Relaxed surfaces of OSAs4Sn6 (Cm)

Miller indices refer to the conventional cell with roughly a = 6.9 Å, b = 12.0 Å, c = 7.2 Å, beta = 107.0°. A slab's termination, or an adsorbate's site, needn't be the most stable one. Unless it was free, the lattice is the bulk crystal's, which may come from another functional.

A (001) slab (8 As, 2 O, 2 S and 12 Sn atoms), relaxed in r2SCAN with the first 12 atoms held:
24
Lattice="6.8459 0 0 -3.4229 5.9219 0 0 0 26.3687" pbc="T T F"
Sn 1.985 0 10.68
Sn -1.053 1.833 10.693
Sn 2.37 4.089 10.693
O 6.764 0 11.348
As 3.419 1.956 12.202
As -0.004 3.966 12.202
Sn 4.671 0 14.167
Sn 1.299 2.003 14.17
Sn -2.124 3.919 14.17
S 2.485 0 15.597
As -1.02 1.984 15.731
As 2.403 3.938 15.731
Sn 6.607 0 7.021
Sn 3.282 1.895 7.099
Sn -0.141 4.027 7.099
As 0.945 1.959 8.543
As 4.368 3.963 8.543
S 4.405 0 8.555
Sn 0.504 0 17.718
Sn 4.279 1.858 17.997
Sn 0.856 4.064 17.997
O 5.208 0 18.48
As 1.895 1.898 19.214
As -1.528 4.023 19.214

A (131) slab (16 As, 4 O, 4 S and 24 Sn atoms), relaxed in r2SCAN with the first 24 atoms held:
48
Lattice="9.2987 0 0 3.9588 10.5832 0 0 0 23.7557" pbc="T T F"
O 4.03 4.056 10.035
As 6.456 0.788 10.536
As 10.23 2.569 10.532
As 8.463 6.092 10.517
As 12.217 7.835 10.509
S 6.587 9.498 10.488
Sn 3.841 1.955 10.553
Sn 2.219 5.11 10.619
Sn 7.649 3.422 10.653
Sn 5.841 7.001 10.651
Sn 4.052 10.491 10.695
Sn 9.558 8.705 10.826
O 9.034 8.524 12.93
As 3.964 1.72 13.404
S 7.633 3.383 13.383
As 2.161 5.256 13.431
Sn 8.845 6.424 13.448
As 5.935 7.037 13.427
As 4.168 10.56 13.412
Sn 6.886 0.886 13.546
Sn 3.355 7.89 13.547
Sn 7.223 9.578 13.514
Sn 5.098 4.376 13.59
Sn 1.305 2.59 13.721
As 3.37 1.594 7.362
As 9.448 8.722 7.368
As 7.815 3.346 7.507
S 2.048 5.085 7.693
Sn 8.415 6.155 7.773
Sn 12.371 8.246 7.802
Sn 7.002 0.635 7.885
Sn 1.072 2.771 7.883
As 5.738 6.89 7.863
Sn 6.968 9.541 7.87
Sn 4.5 4.254 7.985
O 12.759 10.262 8.395
O 9.947 2.395 15.711
As 8.809 6.298 16.108
S 2.999 7.858 16.134
Sn 0.426 0.301 16.233
As 6.763 0.717 16.246
Sn 4.276 1.759 16.191
Sn 8.076 3.438 16.164
Sn 6.231 7.05 16.208
As 5.104 4.471 16.329
Sn 2.444 5.337 16.268
As 7.215 9.685 16.278
Sn 9.879 8.755 17.123

A (11-1) slab (12 As, 3 O, 3 S and 18 Sn atoms), relaxed in r2SCAN with the first 14 atoms held:
36
Lattice="6.84 0 0 2.4237 8.183 0 0 0 29.4427" pbc="T T F"
Sn 5.81 4.43 12.123
Sn 4.486 0.444 12.23
S 4.67 6.695 13.135
O 3.385 1.908 13.403
Sn 1.312 1.384 13.805
Sn 2.342 5.457 13.845
As 6.83 3.692 14.729
As 8.059 7.784 14.698
Sn 4.419 2.251 15.282
Sn 5.763 6.437 15.493
As 2.2 0.618 16.403
As 3.444 4.696 16.41
Sn 2.396 7.467 17.213
Sn 1.072 3.481 17.319
Sn 3.472 5.594 7.294
S 1.445 4.015 7.853
O 2.499 7.046 8.47
Sn 5.631 2.073 8.706
Sn 7.285 6.371 8.698
As 4.732 4.577 9.552
As 3.317 0.913 9.806
Sn 2.3 3.449 10.199
Sn 3.521 7.407 10.316
As 6.802 1.657 11.222
As 8.011 5.79 11.356
S 5.599 1.578 18.017
O 6.803 5.024 18.557
Sn 4.716 4.68 18.852
Sn 3.181 0.345 19.021
As 3.39 6.849 19.69
As 2.022 2.552 20.023
Sn 6.397 1.623 20.41
Sn 7.79 5.327 20.458
As 5.27 3.841 21.331
As 7.032 8.096 21.339
Sn 3.339 2.163 22.402

A (010) slab (8 As, 2 O, 2 S and 12 Sn atoms), relaxed in r2SCAN with the first 8 atoms held:
24
Lattice="6.8459 0 0 -2.0026 7.027 0 0 0 24.2907" pbc="T T F"
Sn 4.722 1.549 11.059
As 2.403 3.11 11.078
As 4.84 6.608 11.106
Sn 0.367 5.099 11.229
Sn 1.248 1.546 13.062
S 5.908 2.976 13.062
Sn 3.405 5.086 13.062
O 1.338 5.754 13.062
Sn 4.56 1.356 7.102
Sn -0.308 5.105 7.09
S 2.548 2.972 7.272
O 4.779 5.974 7.58
Sn 3.645 4.996 8.923
As 1.329 6.554 8.936
As 5.801 2.969 8.981
Sn 1.339 1.61 9.059
Sn 0.498 5.319 15.079
As -1.881 6.785 15.111
As 2.479 3.19 15.182
Sn 4.951 1.915 15.365
Sn 3.748 5.013 16.873
As 1.742 6.973 16.895
Sn 1.295 1.44 17.008
As -0.702 3.563 17.106
